Relaxed structures from a DFT study of SiC (P63mc); 4H polytype, in hydrostatic tension

They can include metastable forms, forms that only their symmetry keeps from distorting, and reference structures, such as a clean host or a free molecule. Many lattices were held, and may come from another functional.

The crystal (SiC), relaxed in r2SCAN with its hydrostatic tensile strain held at 0.8%:
{"group": "P6_3mc", "cell": {"a": 3.101, "c": 10.155}, "sites": [["C", "2a", 0, 0, 0.1873], ["C", "2b", "1/3", "2/3", 0.438], ["Si", "2a", 0, 0, 0.4999], ["Si", "2b", "1/3", "2/3", 0.2499]]}

The crystal (SiC), relaxed in r2SCAN with its hydrostatic tensile strain held at 2%:
{"group": "P6_3mc", "cell": {"a": 3.138, "c": 10.278}, "sites": [["C", "2a", 0, 0, 0.1872], ["C", "2b", "1/3", "2/3", 0.438], ["Si", "2a", 0, 0, 0.4999], ["Si", "2b", "1/3", "2/3", 0.2499]]}

The crystal (SiC), relaxed in r2SCAN with its hydrostatic tensile strain held at 4%:
{"group": "P6_3mc", "cell": {"a": 3.199, "c": 10.481}, "sites": [["C", "2a", 0, 0, 0.1873], ["C", "2b", "1/3", "2/3", 0.438], ["Si", "2a", 0, 0, 0.4999], ["Si", "2b", "1/3", "2/3", 0.2498]]}

The crystal (SiC), relaxed in r2SCAN with its hydrostatic tensile strain held at 6%:
{"group": "P6_3mc", "cell": {"a": 3.26, "c": 10.685}, "sites": [["C", "2a", 0, 0, 0.1872], ["C", "2b", "1/3", "2/3", 0.4381], ["Si", "2a", 0, 0, 0.4999], ["Si", "2b", "1/3", "2/3", 0.2498]]}

The crystal (SiC), relaxed in r2SCAN with its hydrostatic tensile strain held at 8%:
{"group": "P6_3mc", "cell": {"a": 3.321, "c": 10.889}, "sites": [["C", "2a", 0, 0, 0.1872], ["C", "2b", "1/3", "2/3", 0.4381], ["Si", "2a", 0, 0, 0.5], ["Si", "2b", "1/3", "2/3", 0.2497]]}

The crystal (SiC), relaxed in r2SCAN with its hydrostatic tensile strain held at 10%:
{"group": "P6_3mc", "cell": {"a": 3.382, "c": 11.095}, "sites": [["C", "2a", 0, 0, 0.1872], ["C", "2b", "1/3", "2/3", 0.4382], ["Si", "2a", 0, 0, 0.5], ["Si", "2b", "1/3", "2/3", 0.2496]]}

The crystal (SiC), relaxed in r2SCAN with its hydrostatic tensile strain held at 12%:
{"group": "P6_3mc", "cell": {"a": 3.442, "c": 11.303}, "sites": [["C", "2a", 0, 0, 0.1872], ["C", "2b", "1/3", "2/3", 0.4384], ["Si", "2a", 0, 0, 0.5], ["Si", "2b", "1/3", "2/3", 0.2494]]}

The crystal (SiC), relaxed in r2SCAN with its hydrostatic tensile strain held at 14%:
{"group": "P6_3mc", "cell": {"a": 3.502, "c": 11.514}, "sites": [["C", "2a", 0, 0, 0.1871], ["C", "2b", "1/3", "2/3", 0.4386], ["Si", "2a", 0, 0, 0], ["Si", "2b", "1/3", "2/3", 0.2492]]}

The crystal (SiC), relaxed in r2SCAN with its hydrostatic tensile strain held at 18%:
{"group": "P6_3mc", "cell": {"a": 3.619, "c": 11.958}, "sites": [["C", "2a", 0, 0, 0.1869], ["C", "2b", "1/3", "2/3", 0.4395], ["Si", "2a", 0, 0, 0.0001], ["Si", "2b", "1/3", "2/3", 0.2485]]}

The crystal (SiC), relaxed in r2SCAN with its hydrostatic tensile strain held at 16%:
{"group": "P6_3mc", "cell": {"a": 3.559, "c": 11.746}, "sites": [["C", "2a", 0, 0, 0.1871], ["C", "2b", "1/3", "2/3", 0.4392], ["Si", "2a", 0, 0, 0.5], ["Si", "2b", "1/3", "2/3", 0.2487]]}

The crystal (SiC), relaxed in PBEsol with its hydrostatic tensile strain held at 0.8%:
{"group": "P6_3mc", "cell": {"a": 3.104, "c": 10.164}, "sites": [["C", "2a", 0, 0, 0.1873], ["C", "2b", "1/3", "2/3", 0.4379], ["Si", "2a", 0, 0, 0.4999], ["Si", "2b", "1/3", "2/3", 0.2499]]}

The crystal (SiC), relaxed in PBEsol with its hydrostatic tensile strain held at 2%:
{"group": "P6_3mc", "cell": {"a": 3.141, "c": 10.285}, "sites": [["C", "2a", 0, 0, 0.1873], ["C", "2b", "1/3", "2/3", 0.438], ["Si", "2a", 0, 0, 0.4999], ["Si", "2b", "1/3", "2/3", 0.2498]]}

The crystal (SiC), relaxed in PBEsol with its hydrostatic tensile strain held at 4%:
{"group": "P6_3mc", "cell": {"a": 3.202, "c": 10.489}, "sites": [["C", "2a", 0, 0, 0.1873], ["C", "2b", "1/3", "2/3", 0.438], ["Si", "2a", 0, 0, 0.4999], ["Si", "2b", "1/3", "2/3", 0.2498]]}

The crystal (SiC), relaxed in PBEsol with its hydrostatic tensile strain held at 6%:
{"group": "P6_3mc", "cell": {"a": 3.264, "c": 10.692}, "sites": [["C", "2a", 0, 0, 0.1873], ["C", "2b", "1/3", "2/3", 0.4381], ["Si", "2a", 0, 0, 0.4999], ["Si", "2b", "1/3", "2/3", 0.2497]]}

The crystal (SiC), relaxed in PBEsol with its hydrostatic tensile strain held at 8%:
{"group": "P6_3mc", "cell": {"a": 3.325, "c": 10.898}, "sites": [["C", "2a", 0, 0, 0.1872], ["C", "2b", "1/3", "2/3", 0.4381], ["Si", "2a", 0, 0, 0.4999], ["Si", "2b", "1/3", "2/3", 0.2497]]}

The crystal (SiC), relaxed in PBEsol with its hydrostatic tensile strain held at 10%:
{"group": "P6_3mc", "cell": {"a": 3.386, "c": 11.103}, "sites": [["C", "2a", 0, 0, 0.1872], ["C", "2b", "1/3", "2/3", 0.4382], ["Si", "2a", 0, 0, 0.4999], ["Si", "2b", "1/3", "2/3", 0.2496]]}

The crystal (SiC), relaxed in PBEsol with its hydrostatic tensile strain held at 12%:
{"group": "P6_3mc", "cell": {"a": 3.446, "c": 11.31}, "sites": [["C", "2a", 0, 0, 0.1872], ["C", "2b", "1/3", "2/3", 0.4384], ["Si", "2a", 0, 0, 0.5], ["Si", "2b", "1/3", "2/3", 0.2495]]}

The crystal (SiC), relaxed in PBEsol with its hydrostatic tensile strain held at 14%:
{"group": "P6_3mc", "cell": {"a": 3.507, "c": 11.52}, "sites": [["C", "2a", 0, 0, 0.1872], ["C", "2b", "1/3", "2/3", 0.4386], ["Si", "2a", 0, 0, 0.5], ["Si", "2b", "1/3", "2/3", 0.2493]]}

The crystal (SiC), relaxed in PBEsol with its hydrostatic tensile strain held at 18%:
{"group": "P6_3mc", "cell": {"a": 3.625, "c": 11.957}, "sites": [["C", "2a", 0, 0, 0.187], ["C", "2b", "1/3", "2/3", 0.4393], ["Si", "2a", 0, 0, 0], ["Si", "2b", "1/3", "2/3", 0.2487]]}

The crystal (SiC), relaxed in PBEsol with its hydrostatic tensile strain held at 20%:
{"group": "P6_3mc", "cell": {"a": 3.681, "c": 12.193}, "sites": [["C", "2a", 0, 0, 0.1869], ["C", "2b", "1/3", "2/3", 0.44], ["Si", "2a", 0, 0, 0.0001], ["Si", "2b", "1/3", "2/3", 0.248]]}

The crystal (SiC), relaxed in PBEsol with its hydrostatic tensile strain held at 16%:
{"group": "P6_3mc", "cell": {"a": 3.565, "c": 11.746}, "sites": [["C", "2a", 0, 0, 0.1871], ["C", "2b", "1/3", "2/3", 0.439], ["Si", "2a", 0, 0, 0.5], ["Si", "2b", "1/3", "2/3", 0.2488]]}

The crystal (SiC), relaxed in RPBE with its hydrostatic tensile strain held at 0.8%:
{"group": "P6_3mc", "cell": {"a": 3.132, "c": 10.255}, "sites": [["C", "2a", 0, 0, 0.1873], ["C", "2b", "1/3", "2/3", 0.4379], ["Si", "2a", 0, 0, 0.4999], ["Si", "2b", "1/3", "2/3", 0.2499]]}

The crystal (SiC), relaxed in RPBE with its hydrostatic tensile strain held at 2%:
{"group": "P6_3mc", "cell": {"a": 3.169, "c": 10.377}, "sites": [["C", "2a", 0, 0, 0.1873], ["C", "2b", "1/3", "2/3", 0.438], ["Si", "2a", 0, 0, 0.4999], ["Si", "2b", "1/3", "2/3", 0.2498]]}

The crystal (SiC), relaxed in RPBE with its hydrostatic tensile strain held at 4%:
{"group": "P6_3mc", "cell": {"a": 3.231, "c": 10.584}, "sites": [["C", "2a", 0, 0, 0.1873], ["C", "2b", "1/3", "2/3", 0.438], ["Si", "2a", 0, 0, 0.4999], ["Si", "2b", "1/3", "2/3", 0.2498]]}

The crystal (SiC), relaxed in RPBE with its hydrostatic tensile strain held at 6%:
{"group": "P6_3mc", "cell": {"a": 3.293, "c": 10.788}, "sites": [["C", "2a", 0, 0, 0.1873], ["C", "2b", "1/3", "2/3", 0.4381], ["Si", "2a", 0, 0, 0.4999], ["Si", "2b", "1/3", "2/3", 0.2497]]}

The crystal (SiC), relaxed in RPBE with its hydrostatic tensile strain held at 8%:
{"group": "P6_3mc", "cell": {"a": 3.354, "c": 10.997}, "sites": [["C", "2a", 0, 0, 0.1872], ["C", "2b", "1/3", "2/3", 0.4381], ["Si", "2a", 0, 0, 0.4999], ["Si", "2b", "1/3", "2/3", 0.2497]]}

The crystal (SiC), relaxed in RPBE with its hydrostatic tensile strain held at 10%:
{"group": "P6_3mc", "cell": {"a": 3.416, "c": 11.204}, "sites": [["C", "2a", 0, 0, 0.1872], ["C", "2b", "1/3", "2/3", 0.4382], ["Si", "2a", 0, 0, 0.4999], ["Si", "2b", "1/3", "2/3", 0.2496]]}

The crystal (SiC), relaxed in RPBE with its hydrostatic tensile strain held at 12%:
{"group": "P6_3mc", "cell": {"a": 3.477, "c": 11.414}, "sites": [["C", "2a", 0, 0, 0.1872], ["C", "2b", "1/3", "2/3", 0.4384], ["Si", "2a", 0, 0, 0.5], ["Si", "2b", "1/3", "2/3", 0.2494]]}

The crystal (SiC), relaxed in RPBE with its hydrostatic tensile strain held at 14%:
{"group": "P6_3mc", "cell": {"a": 3.538, "c": 11.628}, "sites": [["C", "2a", 0, 0, 0.1872], ["C", "2b", "1/3", "2/3", 0.4386], ["Si", "2a", 0, 0, 0.5], ["Si", "2b", "1/3", "2/3", 0.2492]]}

The crystal (SiC), relaxed in RPBE with its hydrostatic tensile strain held at 18%:
{"group": "P6_3mc", "cell": {"a": 3.656, "c": 12.075}, "sites": [["C", "2a", 0, 0, 0.187], ["C", "2b", "1/3", "2/3", 0.4394], ["Si", "2a", 0, 0, 0], ["Si", "2b", "1/3", "2/3", 0.2485]]}

The crystal (SiC), relaxed in RPBE with its hydrostatic tensile strain held at 16%:
{"group": "P6_3mc", "cell": {"a": 3.595, "c": 11.861}, "sites": [["C", "2a", 0, 0, 0.1872], ["C", "2b", "1/3", "2/3", 0.4392], ["Si", "2a", 0, 0, 0.5], ["Si", "2b", "1/3", "2/3", 0.2487]]}
